Relaxed crystal structures

Mo2GeCAs (P3m1), relaxed in r2SCAN:
{"group": "P3m1", "cell": {"a": 3.135, "c": 8.7}, "sites": [["C", "1a", 0, 0, 0], ["Mo", "1b", "1/3", "2/3", 0.1237], ["Ge", "1c", "2/3", "1/3", 0.3638], ["As", "1b", "1/3", "2/3", 0.646], ["Mo", "1c", "2/3", "1/3", 0.8652]]}

Mo2GeCAs (R3m), relaxed in r2SCAN:
{"group": "R3m", "cell": {"a": 2.936, "c": 31.659}, "sites": [["C", "3a", 0, 0, 0], ["Mo", "3a", 0, 0, 0.3762], ["Mo", "3a", 0, 0, 0.2897], ["Ge", "3a", 0, 0, 0.1146], ["As", "3a", 0, 0, 0.8919]]}

Mo6ZnGa5C3 (Cmc21), relaxed in r2SCAN:
{"group": "Cmc2_1", "cell": {"a": 9.086, "b": 5.248, "c": 18.141}, "sites": [["C", "4a", 0, -0.0004, 0], ["C", "8b", 0.3338, 0.0002, 0], ["Mo", "4a", 0, 0.3306, 0.0647], ["Mo", "8b", 0.3319, 0.3349, 0.0648], ["Mo", "4a", 0, 0.3329, 0.4349], ["Mo", "8b", 0.333, 0.3338, 0.4347], ["Zn", "4a", 0, 0.6664, 0.1834], ["Ga", "8b", 0.3335, 0.6668, 0.1818], ["Ga", "4a", 0, 0.6662, 0.3175], ["Ga", "8b", 0.3335, 0.6669, 0.3177]]}

Ti2Mo7CuGe5C6 (P31m), relaxed in r2SCAN:
{"group": "P31m", "cell": {"a": 5.315, "c": 11.27}, "sites": [["Mo", "1a", 0, 0, 0], ["Ti", "2b", "1/3", "2/3", -0.0206], ["C", "3c", 0.3353, 0, 0.0983], ["C", "3c", 0.6653, 0, 0.8718], ["Mo", "3c", 0.6496, 0, 0.1992], ["Mo", "3c", 0.3204, 0, 0.7676], ["Cu", "1a", 0, 0, 0.3826], ["Ge", "2b", "1/3", "2/3", 0.3744], ["Ge", "1a", 0, 0, 0.5886], ["Ge", "2b", "1/3", "2/3", 0.594]]}

Ta5Mo10ZnGe5C12 (P31m), relaxed in r2SCAN:
{"group": "P31m", "cell": {"a": 5.381, "c": 16.399}, "sites": [["Mo", "3c", 0.3328, 0, 0], ["C", "3c", 0.6685, 0, 0.0798], ["C", "3c", 0.6654, 0, 0.9209], ["Mo", "1a", 0, 0, 0.1677], ["Ta", "2b", "1/3", "2/3", 0.158], ["Ta", "1a", 0, 0, 0.8401], ["Ta", "2b", "1/3", "2/3", 0.8391], ["C", "3c", 0.334, 0, 0.2373], ["C", "3c", 0.3319, 0, 0.7624], ["Mo", "3c", 0.6618, 0, 0.3035], ["Mo", "3c", 0.6668, 0, 0.6945], ["Zn", "1a", 0, 0, 0.4295], ["Ge", "2b", "1/3", "2/3", 0.4246], ["Ge", "1a", 0, 0, 0.5743], ["Ge", "2b", "1/3", "2/3", 0.5741]]}

Ti6Mo9CuZnGe4C12 (P3), relaxed in r2SCAN:
{"group": "P3", "cell": {"a": 5.199, "c": 16.734}, "sites": [["Mo", "3d", 0.333, -0.0003, 0], ["C", "3d", 0.6668, 0.0002, 0.0777], ["C", "3d", 0.6664, 0, 0.9222], ["Ti", "1a", 0, 0, 0.1549], ["Ti", "1b", "1/3", "2/3", 0.1534], ["Ti", "1c", "2/3", "1/3", 0.1532], ["Ti", "1a", 0, 0, 0.846], ["Ti", "1b", "1/3", "2/3", 0.8451], ["Ti", "1c", "2/3", "1/3", 0.846], ["C", "3d", 0.3334, -0.0005, 0.2299], ["C", "3d", 0.3327, 0.0008, 0.7699], ["Mo", "3d", 0.6608, 0.0001, 0.3029], ["Mo", "3d", 0.6698, 0.003, 0.697], ["Zn", "1a", 0, 0, 0.4303], ["Ge", "1b", "1/3", "2/3", 0.4273], ["Ge", "1c", "2/3", "1/3", 0.424], ["Ge", "1a", 0, 0, 0.5741], ["Cu", "1b", "1/3", "2/3", 0.568], ["Ge", "1c", "2/3", "1/3", 0.5749]]}

Ti4Mo6CuC8As3 (Aem2), relaxed in r2SCAN:
{"group": "Aem2", "cell": {"a": 16.915, "b": 6.052, "c": 10.458}, "sites": [["Mo", "4c", 0, 0.25, 0.1667], ["Mo", "4a", 0, 0, 0.4165], ["C", "4c", 0.0766, 0.25, 0.333], ["C", "4c", 0.0766, 0.25, 0.8335], ["C", "8d", 0.0766, -0.0006, 0.5834], ["Ti", "4c", 0.152, 0.25, 0.0012], ["Ti", "4c", 0.1514, 0.25, 0.5006], ["Ti", "8d", 0.1517, -0.0004, 0.2497], ["C", "4c", 0.2287, 0.25, 0.1658], ["C", "4c", 0.2253, 0.25, 0.6659], ["C", "8d", 0.2268, 0.0018, 0.4176], ["Mo", "4c", 0.2997, 0.25, 0.3332], ["Mo", "4c", 0.2948, 0.25, 0.8326], ["Mo", "8d", 0.2994, 0.0092, 0.5833], ["Cu", "4c", 0.4301, 0.25, -0.0159], ["As", "4c", 0.4211, 0.25, 0.5048], ["As", "8d", 0.412, -0.0149, 0.2534]]}

Ti2V2Mo6ZnGe3C8 (Aem2), relaxed in r2SCAN:
{"group": "Aem2", "cell": {"a": 16.428, "b": 6.022, "c": 10.431}, "sites": [["Mo", "4c", -0.0003, 0.25, 0.1667], ["Mo", "4a", 0, 0, 0.4161], ["C", "4c", 0.0806, 0.25, 0.3303], ["C", "4c", 0.0802, 0.25, 0.8308], ["C", "8d", 0.079, -0.0003, 0.5856], ["Ti", "4c", 0.1538, 0.25, 0.0001], ["Ti", "4c", 0.1533, 0.25, 0.4992], ["V", "8d", 0.1578, -0.0015, 0.2503], ["C", "4c", 0.23, 0.25, 0.1681], ["C", "4c", 0.2269, 0.25, 0.6675], ["C", "8d", 0.2303, -0.0005, 0.4145], ["Mo", "4c", 0.3059, 0.25, 0.3326], ["Mo", "4c", 0.3016, 0.25, 0.8287], ["Mo", "8d", 0.2992, 0.0069, 0.5849], ["Zn", "4c", 0.4283, 0.25, -0.0006], ["Ge", "4c", 0.4252, 0.25, 0.5042], ["Ge", "8d", 0.4249, -0.0066, 0.2435]]}

Ti2V2Mo6ZnGe3C8 (Cm), relaxed in r2SCAN:
{"group": "Cm", "cell": {"a": 10.427, "b": 6.02, "c": 16.447, "beta": 89.97}, "sites": [["Mo", "2a", 0.1667, 0, 0], ["Mo", "2a", 0.6666, 0, 0.0001], ["Mo", "4b", 0.4168, 0.2498, -0.0001], ["C", "2a", 0.3336, 0, 0.0787], ["C", "2a", 0.8337, 0, 0.0785], ["C", "4b", 0.5831, 0.2502, 0.0787], ["Ti", "2a", 0, 0, 0.1561], ["Ti", "2a", 0.5, 0, 0.1565], ["Ti", "4b", 0.2499, 0.2501, 0.1564], ["C", "2a", 0.1668, 0, 0.2341], ["C", "2a", 0.6668, 0, 0.2312], ["C", "4b", 0.4163, 0.2502, 0.2341], ["Mo", "2a", 0.3338, 0, 0.3106], ["Mo", "2a", 0.8298, 0, 0.3065], ["Mo", "4b", 0.5848, 0.2442, 0.3058], ["Zn", "2a", -0.0012, 0, 0.4332], ["Ge", "2a", 0.5036, 0, 0.4301], ["Ge", "4b", 0.2447, 0.2564, 0.4294], ["Ge", "2a", 0.0057, 0, 0.5794], ["Zn", "2a", 0.5001, 0, 0.5764], ["Ge", "4b", 0.2445, 0.2408, 0.5797], ["Mo", "2a", 0.3299, 0, 0.7049], ["Mo", "2a", 0.8341, 0, 0.7016], ["Mo", "4b", 0.5848, 0.2569, 0.7056], ["C", "2a", 0.167, 0, 0.7773], ["C", "2a", 0.6671, 0, 0.7745], ["C", "4b", 0.4162, 0.2502, 0.7747], ["V", "2a", 0.0004, 0, 0.8457], ["V", "2a", 0.5001, 0, 0.8431], ["V", "4b", 0.2493, 0.2487, 0.8462], ["C", "2a", 0.3334, 0, 0.92], ["C", "2a", 0.8333, 0, 0.9193], ["C", "4b", 0.5833, 0.2498, 0.9201]]}
